Relaxed structures: Ta(110) on TiO2(001) (brookite structure)

The metal film is strained to fit the substrate, and the learned potential PET-MAD placed it. DFT then relaxed the substrate's upper half and the film's two nearest planes, with the rest of the film rigid.

The interface (64 O, 48 Ta and 32 Ti atoms), relaxed in r2SCAN+rVV10:
144
Lattice="0 9.1697 0 -10.2424 0 0 0 0 29.7435" pbc="T T F"
O -8.257 0.072 5.5
O -3.136 0.072 5.5
O -9.666 4.658 5.5
O -4.545 4.658 5.5
O -5.485 2.095 5.737
O -0.364 2.095 5.737
O -7.317 6.679 5.737
O -2.196 6.679 5.737
Ti -7.043 1.218 6.2
Ti -1.922 1.218 6.2
Ti -5.759 5.803 6.2
Ti -0.637 5.803 6.2
Ti -9.753 3.297 6.796
Ti -4.632 3.297 6.796
Ti -8.171 7.882 6.796
Ti -3.05 7.882 6.796
O -8.009 2.518 7.031
O -2.888 2.518 7.031
O -9.914 7.103 7.031
O -4.793 7.103 7.031
O -6.137 4.498 7.357
O -1.016 4.498 7.357
O -6.665 9.082 7.356
O -1.544 9.082 7.356
O -8.662 4.518 8.391
O -3.541 4.518 8.391
O -9.261 9.103 8.391
O -4.14 9.103 8.391
O -5.39 2.433 8.517
O -0.268 2.433 8.517
O -7.413 7.018 8.518
O -2.292 7.018 8.518
Ti -7.065 3.425 8.71
Ti -1.943 3.425 8.71
Ti -5.738 8.009 8.71
Ti -0.617 8.009 8.71
Ti -9.533 1.183 9.699
Ti -4.412 1.183 9.699
Ti -8.391 5.767 9.699
Ti -3.27 5.767 9.699
O -7.864 2.114 9.786
O -2.743 2.114 9.786
O -10.06 6.699 9.786
O -4.939 6.699 9.786
O -6.062 0.09 9.997
O -0.941 0.09 9.997
O -6.741 4.675 9.997
O -1.62 4.675 9.997
O -8.636 0.109 11.135
O -3.504 0.098 11.114
O -9.288 4.695 11.134
O -4.178 4.682 11.115
O -5.343 2.14 11.308
O -0.222 2.152 11.263
O -7.461 6.737 11.264
O -2.339 6.726 11.307
Ti -6.976 1.169 11.427
Ti -1.85 1.197 11.365
Ti -5.832 5.782 11.365
Ti -0.706 5.756 11.427
Ti -9.602 3.408 12.415
Ti -4.457 3.412 12.412
Ti -8.324 7.992 12.416
Ti -3.225 7.997 12.412
O -7.937 2.401 12.641
O -2.84 2.375 12.583
O -9.988 6.986 12.643
O -4.843 6.96 12.583
O -6.135 4.544 12.741
O -1.019 4.471 12.714
O -6.663 9.056 12.715
O -1.547 9.129 12.74
O -0.309 2.402 13.931
O -8.763 4.439 13.882
O -3.568 4.399 13.856
O -7.373 6.986 13.932
O -9.162 9.025 13.881
O -4.113 8.984 13.856
O -5.437 2.542 14.019
O -2.245 7.125 14.016
Ti -1.972 3.281 14.149
Ti -7.064 3.521 14.074
Ti -0.62 8.109 14.078
Ti -5.709 7.864 14.151
Ti -4.594 1.211 14.947
Ti -3.085 5.795 14.947
Ti -9.49 1.32 14.981
Ti -8.434 5.904 14.983
O -6.197 0.1 15.46
O -8.041 2.401 15.538
O -1.482 4.684 15.459
O -9.879 6.992 15.541
O -2.979 2.241 15.568
O -4.702 6.824 15.567
O -0.918 0.094 15.669
O -6.771 4.676 15.675
Ta -7.174 1.218 17.116
Ta -0.503 5.803 17.117
Ta -9.004 3.451 17.204
Ta -5.54 3.639 17.185
Ta -2.223 3.612 17.154
Ta -8.913 8.034 17.206
Ta -5.455 8.197 17.155
Ta -2.14 8.224 17.184
Ta -3.768 1.325 17.436
Ta -0.449 1.254 17.39
Ta -7.228 5.842 17.392
Ta -3.91 5.91 17.436
Ta -8.91 1.282 19.523
Ta -5.584 1.266 19.545
Ta -7.263 3.563 19.458
Ta -3.862 3.572 19.537
Ta -0.43 3.574 19.486
Ta -9.01 5.866 19.523
Ta -2.093 5.851 19.543
Ta -0.415 8.148 19.458
Ta -7.247 8.158 19.488
Ta -3.815 8.158 19.538
Ta -2.119 1.281 19.579
Ta -5.558 5.866 19.58
Ta -7.253 1.276 21.821
Ta -3.839 1.276 21.821
Ta -0.425 1.276 21.821
Ta -8.96 3.569 21.821
Ta -5.546 3.569 21.821
Ta -2.132 3.569 21.821
Ta -7.253 5.861 21.821
Ta -3.839 5.861 21.821
Ta -0.425 5.861 21.821
Ta -8.96 8.153 21.821
Ta -5.546 8.153 21.821
Ta -2.132 8.153 21.821
Ta -8.96 1.276 24.151
Ta -5.546 1.276 24.151
Ta -2.132 1.276 24.151
Ta -7.253 3.569 24.151
Ta -3.839 3.569 24.151
Ta -0.425 3.569 24.151
Ta -8.96 5.861 24.151
Ta -5.546 5.861 24.151
Ta -2.132 5.861 24.151
Ta -7.253 8.153 24.151
Ta -3.839 8.153 24.151
Ta -0.425 8.153 24.151

The substrate's slab alone (64 O and 32 Ti atoms), relaxed in r2SCAN+rVV10:
96
Lattice="0 9.1697 0 -10.2424 0 0 0 0 29.7435" pbc="T T F"
O -8.257 0.072 5.5
O -3.136 0.072 5.5
O -9.666 4.658 5.5
O -4.545 4.658 5.5
O -5.485 2.095 5.737
O -0.364 2.095 5.737
O -7.317 6.679 5.737
O -2.196 6.679 5.737
Ti -7.043 1.218 6.2
Ti -1.922 1.218 6.2
Ti -5.759 5.803 6.2
Ti -0.637 5.803 6.2
Ti -9.753 3.297 6.796
Ti -4.632 3.297 6.796
Ti -8.171 7.882 6.796
Ti -3.05 7.882 6.796
O -8.009 2.518 7.031
O -2.888 2.518 7.031
O -9.914 7.103 7.031
O -4.793 7.103 7.031
O -6.137 4.498 7.357
O -1.016 4.498 7.357
O -6.665 9.082 7.356
O -1.544 9.082 7.356
O -8.662 4.518 8.391
O -3.541 4.518 8.391
O -9.261 9.103 8.391
O -4.14 9.103 8.391
O -5.39 2.433 8.517
O -0.268 2.433 8.517
O -7.413 7.018 8.518
O -2.292 7.018 8.518
Ti -7.065 3.425 8.71
Ti -1.943 3.425 8.71
Ti -5.738 8.009 8.71
Ti -0.617 8.009 8.71
Ti -9.533 1.183 9.699
Ti -4.412 1.183 9.699
Ti -8.391 5.767 9.699
Ti -3.27 5.767 9.699
O -7.864 2.114 9.786
O -2.743 2.114 9.786
O -10.06 6.699 9.786
O -4.939 6.699 9.786
O -6.062 0.09 9.997
O -0.941 0.09 9.997
O -6.741 4.675 9.997
O -1.62 4.675 9.997
O -8.613 0.081 11.096
O -3.491 0.081 11.096
O -9.312 4.665 11.096
O -4.191 4.665 11.096
O -5.342 2.116 11.298
O -0.221 2.116 11.298
O -7.463 6.701 11.298
O -2.342 6.701 11.298
Ti -6.997 1.19 11.449
Ti -1.875 1.19 11.449
Ti -5.806 5.775 11.449
Ti -0.685 5.775 11.449
Ti -9.643 3.411 12.376
Ti -4.522 3.411 12.376
Ti -8.281 7.996 12.376
Ti -3.16 7.996 12.376
O -7.97 2.406 12.599
O -2.849 2.406 12.599
O -9.956 6.991 12.599
O -4.834 6.991 12.599
O -6.105 4.499 12.728
O -0.983 4.499 12.728
O -6.699 9.085 12.728
O -1.578 9.085 12.728
O -8.701 4.475 13.745
O -3.58 4.475 13.745
O -9.224 9.06 13.745
O -4.103 9.06 13.745
O -5.458 2.494 14.066
O -0.337 2.494 14.066
O -7.345 7.079 14.066
O -2.224 7.079 14.066
Ti -7.195 3.286 14.319
Ti -2.074 3.286 14.319
Ti -5.608 7.87 14.32
Ti -0.487 7.87 14.32
Ti -9.6 1.203 14.892
Ti -4.479 1.203 14.892
Ti -8.325 5.788 14.892
Ti -3.204 5.788 14.892
O -8.049 2.079 15.373
O -2.928 2.079 15.373
O -9.876 6.664 15.373
O -4.755 6.664 15.373
O -5.692 0.06 15.605
O -0.57 0.06 15.605
O -7.112 4.645 15.604
O -1.99 4.645 15.604

The strained film alone (48 Ta atoms), relaxed in r2SCAN+rVV10:
48
Lattice="0 9.1697 0 -10.2424 0 0 0 0 29.7435" pbc="T T F"
Ta -7.171 0.987 17.888
Ta -3.756 0.987 17.888
Ta -0.342 0.987 17.888
Ta -8.878 3.28 17.888
Ta -5.463 3.28 17.888
Ta -2.049 3.28 17.888
Ta -7.171 5.572 17.888
Ta -3.756 5.572 17.888
Ta -0.342 5.572 17.888
Ta -8.878 7.865 17.888
Ta -5.463 7.865 17.888
Ta -2.049 7.865 17.888
Ta -8.879 0.986 20.076
Ta -5.465 0.986 20.076
Ta -2.051 0.986 20.076
Ta -7.172 3.278 20.076
Ta -3.758 3.278 20.076
Ta -0.344 3.278 20.076
Ta -8.879 5.571 20.076
Ta -5.465 5.571 20.076
Ta -2.051 5.571 20.076
Ta -7.172 7.863 20.076
Ta -3.758 7.863 20.076
Ta -0.344 7.863 20.076
Ta -7.172 0.985 22.357
Ta -3.758 0.985 22.357
Ta -0.344 0.985 22.357
Ta -8.879 3.277 22.357
Ta -5.465 3.277 22.357
Ta -2.051 3.277 22.357
Ta -7.172 5.57 22.357
Ta -3.758 5.57 22.357
Ta -0.344 5.57 22.357
Ta -8.879 7.862 22.357
Ta -5.465 7.862 22.357
Ta -2.051 7.862 22.357
Ta -8.879 0.985 24.687
Ta -5.465 0.985 24.687
Ta -2.051 0.985 24.687
Ta -7.172 3.277 24.687
Ta -3.758 3.277 24.687
Ta -0.344 3.277 24.687
Ta -8.879 5.57 24.687
Ta -5.465 5.57 24.687
Ta -2.051 5.57 24.687
Ta -7.172 7.862 24.687
Ta -3.758 7.862 24.687
Ta -0.344 7.862 24.687
